Relaxed crystal structures

NbS2ICl (Cm), relaxed in r2SCAN+rVV10:
{"group": "Cm", "cell": {"a": 6.699, "b": 11.42, "c": 7.101, "beta": 108.74}, "sites": [["Nb", "4b", 0, 0.1254, 0], ["S", "2a", 0.1485, 0, 0.2977], ["S", "2a", 0.3185, 0, 0.1106], ["S", "2a", 0.8785, 0, 0.6968], ["S", "2a", 0.685, 0, 0.8641], ["Cl", "4b", 0.2266, 0.2145, 0.7957], ["I", "4b", 0.2591, 0.307, 0.2603]]}

NbTe2I2 (C2/m), relaxed in r2SCAN+rVV10:
{"group": "C2/m", "cell": {"a": 7.287, "b": 12.672, "c": 7.789, "beta": 113.11}, "sites": [["Nb", "4g", 0, 0.1221, 0], ["Te", "4i", 0.1369, 0, 0.3348], ["Te", "4i", 0.3519, 0, 0.1278], ["I", "8j", 0.2201, 0.2105, 0.7701]]}

NbTe2I2 (P-1), no spin, relaxed in r2SCAN+rVV10:
{"group": "P-1", "cell": {"a": 7.295, "b": 7.323, "c": 8.682, "alpha": 64.39, "beta": 120.93, "gamma": 119.93}, "sites": [["Nb", "2i", 0.1223, 0.2434, -0.0006], ["Te", "2i", 0.1488, 0.9094, 0.3306], ["Te", "2i", 0.3585, 0.9633, 0.1306], ["I", "2i", 0.4199, 0.4814, 0.7732], ["I", "2i", -0.0031, 0.6435, 0.7724]]}

NbSeSCl2 (Cm), relaxed in r2SCAN+rVV10:
{"group": "Cm", "cell": {"a": 6.309, "b": 11.263, "c": 6.799, "beta": 111.39}, "sites": [["Nb", "4b", 0, 0.1292, 0], ["Se", "2a", 0.1522, 0, 0.346], ["Se", "2a", 0.3685, 0, 0.1414], ["S", "2a", 0.8525, 0, 0.6809], ["S", "2a", 0.6584, 0, 0.8593], ["Cl", "4b", 0.2173, 0.2107, 0.7706], ["Cl", "4b", 0.2778, 0.2913, 0.2247]]}

NbTeSCl2 (Cm), relaxed in r2SCAN+rVV10:
{"group": "Cm", "cell": {"a": 6.417, "b": 11.552, "c": 7.121, "beta": 112.52}, "sites": [["Nb", "4b", 0, 0.1296, 0], ["Te", "2a", 0.1542, 0, 0.3678], ["Te", "2a", 0.3992, 0, 0.1444], ["S", "2a", 0.859, 0, 0.6965], ["S", "2a", 0.664, 0, 0.8621], ["Cl", "4b", 0.2081, 0.2148, 0.7765], ["Cl", "4b", 0.2823, 0.2884, 0.2125]]}

InIr2NbS6 (R3), relaxed in r2SCAN+rVV10:
{"group": "R3", "cell": {"a": 5.975, "c": 21.625}, "sites": [["Nb", "3a", 0, 0, 0], ["Ir", "3a", 0, 0, 0.3453], ["Ir", "3a", 0, 0, 0.6779], ["In", "3a", 0, 0, 0.172], ["S", "9b", 0.3452, 0.0012, 0.0727], ["S", "9b", 0.6491, 0.0005, 0.9455]]}

IrS2 (P-3m1), no spin, relaxed in r2SCAN+rVV10:
{"group": "P-3m1", "cell": {"a": 3.51, "c": 4.829}, "sites": [["Ir", "1a", 0, 0, 0], ["S", "2d", "1/3", "2/3", 0.2516]]}

NbTeSCl2 (Cm), relaxed in r2SCAN:
{"group": "Cm", "cell": {"a": 6.46, "b": 11.605, "c": 7.524, "beta": 112.38}, "sites": [["Nb", "4b", 0, 0.1293, 0], ["Te", "2a", 0.1494, 0, 0.3493], ["Te", "2a", 0.3962, 0, 0.1401], ["S", "2a", 0.8628, 0, 0.7135], ["S", "2a", 0.667, 0, 0.8683], ["Cl", "4b", 0.2098, 0.2135, 0.7891], ["Cl", "4b", 0.2799, 0.2887, 0.1994]]}
